Relaxed surfaces of PtFeNi2 (Cmcm)

Miller indices refer to the conventional cell with roughly a = 5.2 Å, b = 9.0 Å, c = 4.2 Å. A slab's termination, or an adsorbate's site, needn't be the most stable one. Unless it was free, the lattice is the bulk crystal's, which may come from another functional.

A (001) slab (6 Fe, 12 Ni and 6 Pt atoms, net moment 31 μB), relaxed in r2SCAN:
24
Lattice="5.1923 0 0 2.5814 4.5051 0 0 0 24.6515" pbc="T T F"
Pt 5.21 3.019 7.115
Fe 1.257 0.728 7.152
Ni 3.943 0.72 7.152
Ni 2.585 3.063 7.152
Pt 2.596 1.504 9.207
Ni 5.164 1.471 9.184
Ni 3.844 3.749 9.184
Fe 6.527 3.783 9.187
Fe 1.248 0.723 11.275
Ni 3.939 0.75 11.284
Ni 2.609 3.045 11.284
Pt 5.184 3.004 11.286
Pt 2.59 1.501 13.366
Ni 5.165 1.46 13.367
Ni 3.835 3.755 13.367
Fe 6.526 3.782 13.377
Pt 5.178 3.001 15.444
Fe 1.246 0.722 15.465
Ni 3.93 0.756 15.467
Ni 2.609 3.034 15.467
Ni 5.189 1.442 17.499
Pt 2.564 1.486 17.536
Ni 3.831 3.785 17.499
Fe 6.517 3.777 17.5

A (110) slab (6 Fe, 12 Ni and 6 Pt atoms, net moment 31.2 μB), relaxed in r2SCAN:
24
Lattice="4.1726 0 0 0 5.1923 0 0 0 26.2894" pbc="T T F"
Ni 3.129 1.257 7.268
Fe 3.129 3.92 7.27
Pt 1.043 2.578 7.829
Ni 1.043 0.017 7.884
Pt 3.129 0.017 9.441
Ni 3.129 2.587 9.44
Fe 1.043 3.833 10.111
Ni 1.043 1.367 10.158
Fe 3.129 1.371 11.652
Ni 3.129 3.858 11.65
Pt 1.043 0.011 12.378
Ni 1.043 2.642 12.362
Pt 3.129 2.63 13.912
Ni 3.129 5.191 13.927
Fe 1.043 1.27 14.638
Ni 1.043 3.975 14.639
Ni 3.129 1.274 16.131
Fe 3.129 4 16.178
Ni 1.043 0.054 16.849
Pt 1.043 2.623 16.848
Ni 3.129 2.623 18.405
Pt 3.129 0.063 18.46
Ni 1.043 1.384 19.021
Fe 1.043 3.913 19.019

A (010) slab (6 Fe, 12 Ni and 6 Pt atoms, net moment 31.1 μB), relaxed in r2SCAN:
24
Lattice="4.1726 0 0 0 5.207 0 0 0 26.2732" pbc="T T F"
Ni 1.043 1.311 7.282
Ni 1.043 3.896 7.282
Pt 3.129 2.604 7.813
Fe 3.129 0 7.88
Pt 1.043 0 9.441
Fe 1.043 2.604 9.451
Ni 3.129 1.342 10.174
Ni 3.129 3.866 10.174
Ni 1.043 1.335 11.619
Ni 1.043 3.872 11.619
Fe 3.129 2.604 12.349
Pt 3.129 0 12.367
Fe 1.043 0 13.925
Pt 1.043 2.604 13.906
Ni 3.129 1.269 14.654
Ni 3.129 3.938 14.654
Ni 1.043 1.262 16.099
Ni 1.043 3.945 16.099
Fe 3.129 0 16.822
Pt 3.129 2.604 16.832
Fe 1.043 2.604 18.393
Pt 1.043 0 18.46
Ni 3.129 1.293 18.992
Ni 3.129 3.914 18.992

A (221) slab (12 Fe, 24 Ni and 12 Pt atoms, net moment 62.4 μB), relaxed in r2SCAN:
48
Lattice="5.1923 0 0 -2.5814 9.4836 0 0 0 24.524" pbc="T T F"
Fe 3.803 4.559 7.248
Pt 0.034 9.258 7.186
Ni 2.646 9.283 7.226
Ni 1.373 4.53 7.257
Pt 0.013 2.382 7.431
Ni 2.585 2.394 7.516
Ni -1.319 7.115 7.536
Fe 1.381 7.07 7.477
Ni 1.356 0.879 9.117
Fe 3.861 0.911 9.092
Pt 0.019 5.638 9.113
Ni 2.631 5.623 9.09
Fe 1.367 3.385 9.389
Ni 3.873 3.431 9.44
Ni -0.002 8.199 9.516
Pt 2.615 8.177 9.501
Pt 0.021 1.93 11.091
Ni 2.64 1.923 11.071
Ni -1.226 6.69 11.121
Fe 1.266 6.699 11.15
Ni 0.003 4.5 11.449
Pt 2.622 4.49 11.417
Fe -1.22 9.227 11.444
Ni 1.285 9.239 11.454
Fe 1.279 3.005 13.08
Ni 3.966 2.994 13.07
Ni 0.056 7.732 13.075
Pt 2.629 7.743 13.107
Pt 2.62 0.818 13.433
Fe -1.207 5.534 13.374
Ni 1.284 5.543 13.403
Ni 0 0.826 13.453
Ni 0.061 4.033 15.008
Pt 2.636 4.055 15.023
Fe -1.308 8.847 15.135
Ni 1.378 8.802 15.084
Fe 3.971 1.837 15.432
Ni 1.285 1.869 15.407
Pt 0.04 6.594 15.411
Ni 2.62 6.609 15.434
Ni 0.055 0.354 17.008
Ni 1.378 5.117 16.988
Fe -1.322 5.162 17.047
Pt 2.627 0.367 17.093
Ni 2.605 2.949 17.298
Pt 0.025 2.974 17.338
Ni -1.315 7.702 17.267
Fe 1.448 7.674 17.276
